Relaxed point defects in Ag2HgS2 (P21/c)

Each is one defect in a periodic cell, named by the atoms that it adds and removes. Nearby atoms may have rearranged, and its site needn't be the most stable one. Unless it was free, the lattice is the bulk crystal's, which may come from another functional.

Hg in place of one S atom (Ag20Hg11S19, charge +2), relaxed in r2SCAN+rVV10:
50
Lattice="-2.064 -7.9459 -6.2223 -2.0177 -7.9459 6.2601 -8.1635 7.9459 0.0755" pbc="T T T"
Hg -10.238 -0.113 -5.961
Ag -4.582 -5.01 -5.562
S -5.72 -2.88 -4.826
S -3.516 -6.961 -4.465
Ag -8.533 -1.224 -3.579
Ag -4.54 -9.195 -3.474
Ag -4.339 -1.402 -3.438
Hg -7.127 -3.946 -3.182
Hg -3.134 -4.076 -3.064
Ag -5.862 -6.697 -2.489
Ag -9.886 1.193 -2.529
Ag -5.695 1.101 -2.397
S -2.606 -0.976 -1.676
S -2.788 -8.958 -1.603
S -6.936 -8.84 -1.601
S -6.861 -1.016 -1.623
S -4.37 -12.836 -1.38
S -8.496 -4.914 -1.447
S -4.482 -5.065 -1.262
S -8.52 2.871 -1.321
Ag -5.588 -10.754 -1.016
Ag -1.354 -2.879 -0.765
Ag -5.44 -2.777 -0.693
Ag -9.493 -2.677 -0.447
Hg -4.008 0.007 0.041
Hg -4.12 -7.894 0.094
Hg -8.134 0.051 0.108
Ag -10.699 -5.53 0.212
Hg -8.173 -7.927 0.253
Ag -6.754 -5.139 0.491
Ag -6.678 2.843 0.613
Ag -2.683 -5.097 0.69
Hg -3.548 -10.934 1.255
S -3.747 -2.866 1.367
S -7.781 5.017 1.415
S -7.889 -2.971 1.527
S -5.424 1.006 1.685
S -5.537 -6.943 1.771
S -9.545 1.01 1.788
S -9.553 -6.846 1.9
Ag -6.52 -1.184 2.597
Ag -2.385 -8.938 2.923
Hg -5.191 -3.971 2.947
Hg -9.15 3.987 3.089
Hg -9.153 -4.029 3.272
Ag -3.851 -6.555 3.762
Ag -7.786 1.204 3.761
S -6.33 -5.028 4.815
S -8.746 -0.97 4.79
Ag -7.354 -2.846 5.544

Hg in place of one S atom (Ag20Hg11S19, charge -2), loosely relaxed in r2SCAN+rVV10:
50
Lattice="-2.064 -7.9459 -6.2223 -2.0177 -7.9459 6.2601 -8.1635 7.9459 0.0755" pbc="T T T"
Ag -4.754 -5.069 -5.507
S -5.886 -2.888 -4.727
S -3.416 -6.886 -4.466
Ag -4.405 -9.138 -3.614
Ag -8.65 -1.038 -3.473
Ag -4.384 -1.372 -3.36
Hg -11.19 -3.916 -3.078
Hg -7.258 -3.866 -3.013
Ag -5.748 -6.597 -2.809
Hg -3.265 -4.1 -2.8
Ag -5.59 1.217 -2.487
Ag -1.735 -6.677 -2.273
S -2.582 -8.973 -1.746
S -6.708 -0.893 -1.67
S -6.829 -8.765 -1.612
S -4.465 -12.869 -1.476
S -2.515 -0.95 -1.541
S -8.58 -4.892 -1.291
S -8.362 2.978 -1.33
S -4.769 -5.244 -1.04
Ag -5.698 -10.795 -0.854
Ag -5.5 -2.812 -0.589
Ag -1.363 -2.927 -0.541
Ag -9.668 -2.734 -0.103
Hg -4.033 0.011 0.039
Hg -4.232 -8.275 0.112
Hg -0.079 -0.154 0.084
Hg -8.079 0.041 0.105
Hg -8.143 -7.869 0.185
Ag -10.915 -5.46 0.293
Ag -2.694 -5.374 0.343
Ag -6.623 2.806 0.471
Ag -6.822 -5.157 0.78
S -7.441 -2.805 1.342
Hg -4.084 -10.776 1.41
S -3.563 -2.951 1.362
S -7.668 5.001 1.503
S -5.464 1.023 1.675
S -9.563 -6.86 1.835
S -9.448 1.133 1.83
S -5.579 -7.028 1.87
Ag -10.064 -1.246 2.393
Hg -9.837 -4.001 2.595
Ag -6.468 -1.245 2.87
Hg -5.069 -4.002 2.954
Ag -3.529 -6.837 3.48
Ag -7.772 1.196 3.903
S -8.804 -1.018 4.68
S -6.308 -4.913 4.835
Ag -7.38 -2.75 5.641

Hg in place of one S atom (Ag20Hg11S19, charge +1, atomic moments summing to 0.7 μB), loosely relaxed in r2SCAN+rVV10:
50
Lattice="-2.064 -7.9459 -6.2223 -2.0177 -7.9459 6.2601 -8.1635 7.9459 0.0755" pbc="T T T"
Hg -10.238 -0.113 -6.008
Ag -4.593 -4.99 -5.554
S -5.766 -2.877 -4.827
S -3.502 -6.958 -4.516
Ag -8.54 -1.199 -3.57
Ag -4.509 -9.179 -3.504
Ag -4.331 -1.43 -3.436
Hg -7.138 -3.952 -3.165
Hg -3.139 -4.114 -2.995
Ag -5.85 -6.696 -2.551
Ag -9.868 1.221 -2.525
Ag -5.672 1.088 -2.431
S -2.746 -8.9 -1.647
S -6.931 -8.846 -1.6
S -6.84 -1.006 -1.628
S -2.606 -1.002 -1.636
S -4.393 -12.841 -1.387
S -8.496 -4.942 -1.433
S -8.457 2.894 -1.345
S -4.558 -5.146 -1.157
Ag -5.578 -10.745 -0.985
Ag -1.357 -2.905 -0.71
Ag -5.424 -2.8 -0.738
Ag -9.528 -2.745 -0.511
Hg -4.104 -7.932 0.1
Hg -8.153 0.024 0.096
Hg -3.994 0.023 0.054
Hg -8.176 -7.91 0.235
Ag -10.727 -5.481 0.238
Ag -6.71 -5.123 0.53
Ag -6.688 2.84 0.601
Ag -2.714 -5.113 0.709
Hg -3.556 -10.885 1.309
S -3.745 -2.862 1.38
S -7.775 5.023 1.439
S -7.834 -2.96 1.487
S -5.435 1.013 1.686
S -5.55 -7.011 1.791
S -9.514 1.046 1.779
S -9.559 -6.835 1.881
Ag -6.504 -1.18 2.589
Ag -2.416 -8.889 2.891
Hg -5.19 -3.967 2.961
Hg -9.155 4.007 3.113
Hg -9.149 -3.976 3.222
Ag -3.885 -6.571 3.782
Ag -7.788 1.194 3.776
S -8.754 -0.991 4.748
S -6.342 -5.033 4.814
Ag -7.363 -2.843 5.56

Hg in place of one S atom (Ag20Hg11S19, charge -1, atomic moments summing to 0.7 μB), relaxed in r2SCAN+rVV10:
50
Lattice="-2.064 -7.9459 -6.2223 -2.0177 -7.9459 6.2601 -8.1635 7.9459 0.0755" pbc="T T T"
Ag -4.843 -5.104 -5.393
S -5.935 -2.867 -4.78
S -3.416 -6.914 -4.471
Ag -4.471 -9.117 -3.625
Ag -4.393 -1.335 -3.458
Ag -8.614 -1.083 -3.542
Hg -3.065 -11.826 -3.128
Hg -7.302 -3.849 -3.051
Ag -5.831 -6.542 -2.85
Hg -3.348 -4.004 -2.826
Ag -1.754 -6.666 -2.406
Ag -5.676 1.173 -2.416
S -2.655 -8.951 -1.693
S -6.777 -0.961 -1.653
S -6.734 -8.786 -1.516
S -2.57 -0.936 -1.535
S -4.447 -12.856 -1.423
S -8.392 2.993 -1.429
S -8.58 -4.861 -1.283
S -4.752 -5.248 -1.094
Ag -5.787 -10.887 -0.715
Ag -1.371 -2.905 -0.628
Ag -5.479 -2.799 -0.55
Ag -9.696 -2.733 -0.065
Hg -0.096 -0.139 0.046
Hg -4.113 -8.088 0.075
Hg -4.086 -0.016 0.083
Hg -8.129 0.058 0.081
Hg -8.146 -7.87 0.206
Ag -10.871 -5.465 0.301
Ag -2.666 -5.319 0.301
Ag -6.682 2.831 0.445
Ag -6.761 -5.206 0.694
Hg -3.933 -10.81 1.436
S -3.578 -2.99 1.38
S -7.429 -2.855 1.436
S -7.74 5.021 1.487
S -5.553 1.007 1.688
S -5.466 -7.072 1.838
S -9.433 1.19 1.807
S -9.556 -6.841 1.855
Ag -10.044 -1.182 2.397
Hg -9.561 -3.929 2.664
Hg -5.045 -4.089 2.969
Ag -6.351 -1.322 2.956
Ag -3.499 -6.84 3.57
Ag -7.725 1.174 3.934
S -8.793 -1.005 4.673
S -6.298 -5.015 4.836
Ag -7.371 -2.824 5.488

Hg in place of one Ag atom (Ag19Hg11S20, charge +1), loosely relaxed in r2SCAN+rVV10:
50
Lattice="-2.064 -7.9459 -6.2223 -2.0177 -7.9459 6.2601 -8.1635 7.9459 0.0755" pbc="T T T"
Ag -4.757 -5.127 -5.569
S -5.816 -2.926 -4.763
S -3.417 -6.957 -4.547
Ag -4.489 -9.133 -3.658
Ag -8.466 -1.227 -3.713
Hg -7.139 -3.981 -3.051
Hg -3.141 -3.853 -3.124
Hg -9.892 1.207 -2.476
Ag -5.774 1.181 -2.479
Ag -5.792 -6.755 -2.435
S -2.765 -8.948 -1.669
S -2.721 -1.027 -1.679
S -6.804 -8.973 -1.63
S -6.828 -1.024 -1.629
S -4.402 -12.956 -1.386
S -8.495 -5.007 -1.352
S -4.38 -5 -1.408
S -8.5 2.913 -1.35
Ag -5.461 -10.769 -0.591
Ag -9.513 -2.781 -0.589
Ag -5.463 -2.808 -0.571
Ag -1.402 -2.815 -0.594
Hg -4.085 -0.013 0.013
Hg -4.107 -7.953 0.072
Hg -8.167 -7.949 0.058
Hg -8.104 -0.039 0.151
Ag -10.828 -5.106 0.683
Ag -6.778 -5.138 0.658
Ag -2.718 -5.135 0.681
Ag -6.742 2.841 0.738
S -3.739 -10.87 1.433
S -7.83 -2.941 1.485
S -3.769 -2.944 1.461
S -7.852 4.994 1.46
S -5.413 1.01 1.728
S -9.512 -6.913 1.764
S -5.435 -6.897 1.756
S -9.51 1.024 1.773
Ag -2.388 -9.122 2.541
Ag -6.493 -9.09 2.575
Ag -6.455 -1.194 2.585
Hg -9.185 -3.98 3.176
Hg -5.102 -3.98 3.178
Hg -9.175 3.943 3.177
Ag -3.695 -6.77 3.755
Ag -7.781 1.173 3.781
S -8.819 -1.038 4.609
S -6.434 -5.02 4.896
Ag -7.486 -2.826 5.662
Hg -10.165 -0.004 6.293
